Relaxed structures: R-3 MnTiO3(01-12) on R-3c CaCO3(10-11)

2 cells of MnTiO3(01-12) on 2 of CaCO3(10-11), with [2-1-10] along [1-210]; the film is strained by +3.9% and −2.1% in the plane and −0.3% along its normal. The learned potential PET-MAD placed the film on the substrate, for up to three pairs of terminations. DFT then relaxed up to 6 Å on each side of the interface, with the rest of the substrate held and the rest of the film rigid, and the same atoms of each slab alone.

The interface (18 C, 18 Ca, 20 Mn, 114 O and 20 Ti atoms), relaxed in r2SCAN+rVV10:
190
Lattice="5.0064 0 0 0 11.5553 0 0 0 50.4" pbc="T T F"
O 2.777 4.423 6.844
Ca 0.015 3.711 7.146
O 0.807 1.594 7.155
O 3.828 0.599 7.32
C 5.005 0.746 7.734
C 2.392 5.277 7.714
O 1.149 5.644 7.72
O 3.205 5.734 8.615
O 0.44 0.129 8.793
Ca 2.389 1.366 8.84
Ca 4.971 7.295 8.887
O 1.853 8.537 8.851
O 4.02 3.015 9.073
O 1.138 3.311 9.641
C 2.484 8.922 9.872
O 3.779 8.967 9.874
C 4.897 3.31 9.957
O 3.183 0.581 10.884
Ca 2.491 4.878 10.865
O 0.688 6.367 10.872
Ca 0.004 10.665 10.85
O 1.867 9.273 10.958
O 4.508 3.661 11.121
O 1.236 0.862 11.91
O 3.743 6.588 11.924
C 2.521 0.836 11.954
C 0.02 6.605 11.951
O 3.149 1.088 13.043
Ca 0 2.524 13.01
O 1.858 3.96 12.977
O 0.645 6.866 13.043
Ca 2.503 8.302 13.01
O 4.361 9.738 12.977
C 2.503 4.24 14.06
O 3.794 4.24 14.06
C 0 10.017 14.06
O 1.291 10.017 14.06
Ca 2.503 0.177 15.109
O 0.645 1.613 15.076
O 1.858 4.519 15.142
Ca 0 5.955 15.109
O 3.149 7.391 15.076
O 4.361 10.297 15.142
C 0 1.893 16.159
O 3.716 1.893 16.159
O 1.212 7.671 16.159
C 2.503 7.671 16.159
O 0.645 2.173 17.241
Ca 2.503 3.609 17.208
O 4.361 5.045 17.175
O 3.149 7.95 17.241
Ca 0 9.386 17.208
O 1.858 10.822 17.175
C 0 5.324 18.258
O 1.291 5.324 18.258
C 2.503 11.102 18.258
O 3.794 11.102 18.258
Ca 0 1.262 19.307
O 3.149 2.698 19.274
O 4.361 5.604 19.34
Ca 2.503 7.04 19.307
O 0.645 8.476 19.274
O 1.858 11.381 19.34
O 1.227 2.946 20.361
C 2.517 2.943 20.378
C 0.009 8.691 20.372
O 3.729 8.709 20.38
Ca 0.022 4.607 21.342
O 1.935 5.997 21.312
O 4.272 0.389 21.384
O 0.683 8.881 21.446
Ca 2.441 10.467 21.36
O 3.14 3.192 21.475
O 1.262 0.646 22.32
C 2.594 6.416 22.322
C 4.975 0.717 22.414
O 3.876 6.329 22.372
O 3.573 9.824 23.218
O 1.981 6.911 23.342
O 4.455 1.148 23.495
Ca 0.04 8.134 23.534
Ca 2.344 1.996 23.764
O 0.712 4.028 23.878
O 1.549 9.745 24.13
C 2.778 9.53 24.17
C 4.759 4.428 24.617
O 3.723 3.696 24.897
Ca 2.321 5.579 25.126
O 4.767 5.665 25.06
O 3.364 8.912 25.193
O 2.079 1.506 26.165
O 2.042 7.075 26.73
O 1.33 4.156 26.764
O 1.235 9.935 26.827
Mn 0.501 0.353 26.886
Ti 2.696 8.902 27.045
Ti 2.72 2.982 27.053
Mn 0.24 6.221 27.162
O 3.812 10.476 27.633
O 4.413 2.048 27.689
O 3.832 4.651 27.67
O 4.345 7.903 27.85
Ti 0.252 3.59 28.447
Ti 0.264 9.398 28.503
Mn 2.932 0.48 28.573
Mn 2.821 6.327 28.559
O 1.979 2.637 28.753
O 1.935 8.584 28.886
O 1.006 5.499 29.027
O 1.016 11.397 28.981
O 4.654 3.653 30.224
O 4.635 9.538 30.272
O 3.679 6.489 30.444
O 3.689 0.739 30.454
Mn 2.816 2.777 30.694
Ti 0.326 5.68 30.742
Mn 2.831 8.583 30.714
Ti 0.345 11.479 30.713
O 1.292 1.35 31.464
O 1.878 4.505 31.544
O 1.279 7.108 31.463
O 1.871 10.3 31.537
Ti 2.82 0.149 32.276
Mn 0.33 3.137 32.276
Ti 2.82 5.927 32.276
Mn 0.33 8.915 32.276
O 4.482 5.123 32.53
O 4.482 10.901 32.53
O 3.502 2.261 32.729
O 3.502 8.038 32.729
O 2.166 0.296 33.995
O 2.166 6.074 33.995
O 1.188 3.208 34.194
O 1.188 8.985 34.194
Ti 2.849 2.404 34.447
Mn 0.333 5.193 34.448
Ti 2.849 8.181 34.447
Mn 0.333 10.97 34.448
O 3.799 3.843 35.177
O 3.799 9.62 35.177
O 4.375 1.151 35.287
O 4.375 6.929 35.287
Ti 0.316 2.59 36.017
Mn 2.834 5.578 36.017
Ti 0.316 8.367 36.017
Mn 2.834 11.356 36.017
O 1.978 1.787 36.271
O 1.978 7.564 36.271
O 0.998 4.701 36.47
O 0.998 10.479 36.47
O 4.669 2.737 37.736
O 4.669 8.514 37.736
O 3.691 5.648 37.935
O 3.691 11.426 37.935
Mn 2.836 1.856 38.189
Ti 0.346 4.844 38.188
Mn 2.836 7.633 38.189
Ti 0.346 10.622 38.188
O 1.296 0.506 38.918
O 1.296 6.283 38.918
O 1.872 3.592 39.029
O 1.872 9.37 39.029
Mn 0.335 2.239 39.673
Ti 2.82 5.047 39.719
Mn 0.335 8.017 39.673
Ti 2.82 10.825 39.719
O 4.493 4.268 40.008
O 4.493 10.045 40.008
O 3.561 1.324 40.132
O 3.561 7.102 40.132
O 2.127 5.214 41.404
O 2.127 10.992 41.404
O 1.202 2.206 41.484
O 1.202 7.983 41.484
Ti 2.984 1.446 41.887
Mn 0.263 4.504 41.889
Ti 2.984 7.224 41.887
Mn 0.263 10.282 41.889
O 3.779 2.985 42.588
O 3.779 8.762 42.588
O 4.303 0.32 42.743
O 4.303 6.098 42.743
Ti 0.553 2.003 43.191
Ti 0.553 7.781 43.191
Mn 2.709 4.736 43.291
Mn 2.709 10.514 43.291
O 1.916 0.907 43.61
O 1.916 6.685 43.61
O 1.08 3.669 43.674
O 1.08 9.447 43.674

The strained slab of R-3 MnTiO3(01-12) alone (20 Mn, 60 O and 20 Ti atoms), relaxed in r2SCAN+rVV10:
100
Lattice="5.0064 0 0 0 11.5553 0 0 0 30.24" pbc="T T F"
O 2.137 1.352 6.542
O 2.137 7.13 6.542
O 1.255 4.104 6.663
O 1.255 9.882 6.663
Mn 0.465 0.328 6.916
Mn 0.465 6.106 6.916
Ti 2.64 3.026 7.087
Ti 2.64 8.804 7.087
O 3.851 4.653 7.486
O 3.851 10.431 7.486
O 4.416 2.06 7.697
O 4.416 7.838 7.697
Mn 2.918 0.474 8.39
Ti 0.213 3.597 8.376
Mn 2.918 6.252 8.39
Ti 0.213 9.375 8.376
O 1.956 2.817 8.794
O 1.956 8.594 8.794
O 1.025 5.567 8.896
O 1.025 11.344 8.896
O 4.624 3.729 10.147
O 4.624 9.507 10.147
O 3.681 0.734 10.322
O 3.681 6.511 10.322
Mn 2.827 2.799 10.644
Ti 0.337 5.713 10.61
Mn 2.827 8.576 10.644
Ti 0.337 11.491 10.61
O 1.283 1.36 11.359
O 1.872 4.532 11.435
O 1.283 7.138 11.359
O 1.872 10.309 11.435
Ti 2.825 0.165 12.154
Mn 0.336 3.153 12.154
Ti 2.825 5.943 12.154
Mn 0.336 8.931 12.154
O 4.487 5.14 12.408
O 4.487 10.917 12.408
O 3.507 2.277 12.607
O 3.507 8.055 12.607
O 2.171 0.312 13.873
O 2.171 6.09 13.873
O 1.193 3.224 14.072
O 1.193 9.002 14.072
Ti 2.854 2.42 14.325
Mn 0.338 5.209 14.326
Ti 2.854 8.197 14.325
Mn 0.338 10.987 14.326
O 3.804 3.859 15.055
O 3.804 9.637 15.055
O 4.38 1.168 15.165
O 4.38 6.945 15.165
Ti 0.321 2.606 15.895
Mn 2.839 5.594 15.895
Ti 0.322 8.384 15.895
Mn 2.839 11.372 15.895
O 1.984 1.803 16.149
O 1.984 7.58 16.149
O 1.004 4.718 16.348
O 1.004 10.495 16.348
O 4.674 2.753 17.614
O 4.674 8.53 17.614
O 3.696 5.665 17.813
O 3.696 11.442 17.813
Mn 2.841 1.872 18.067
Ti 0.351 4.861 18.067
Mn 2.841 7.65 18.067
Ti 0.351 10.638 18.067
O 1.301 0.522 18.796
O 1.301 6.3 18.796
O 1.877 3.608 18.907
O 1.877 9.386 18.907
Mn 0.34 2.255 19.551
Ti 2.825 5.063 19.597
Mn 0.34 8.033 19.551
Ti 2.825 10.841 19.597
O 4.498 4.284 19.886
O 4.498 10.062 19.886
O 3.567 1.341 20.01
O 3.567 7.118 20.01
O 2.132 5.23 21.282
O 2.132 11.008 21.282
O 1.207 2.222 21.362
O 1.207 7.999 21.362
Ti 2.989 1.462 21.765
Mn 0.269 4.521 21.767
Ti 2.989 7.24 21.765
Mn 0.269 10.298 21.767
O 3.784 3.001 22.467
O 3.784 8.779 22.467
O 4.308 0.337 22.621
O 4.308 6.114 22.621
Ti 0.558 2.019 23.069
Ti 0.558 7.797 23.069
Mn 2.714 4.752 23.169
Mn 2.714 10.53 23.169
O 1.921 0.924 23.488
O 1.921 6.701 23.488
O 1.085 3.686 23.552
O 1.085 9.463 23.552
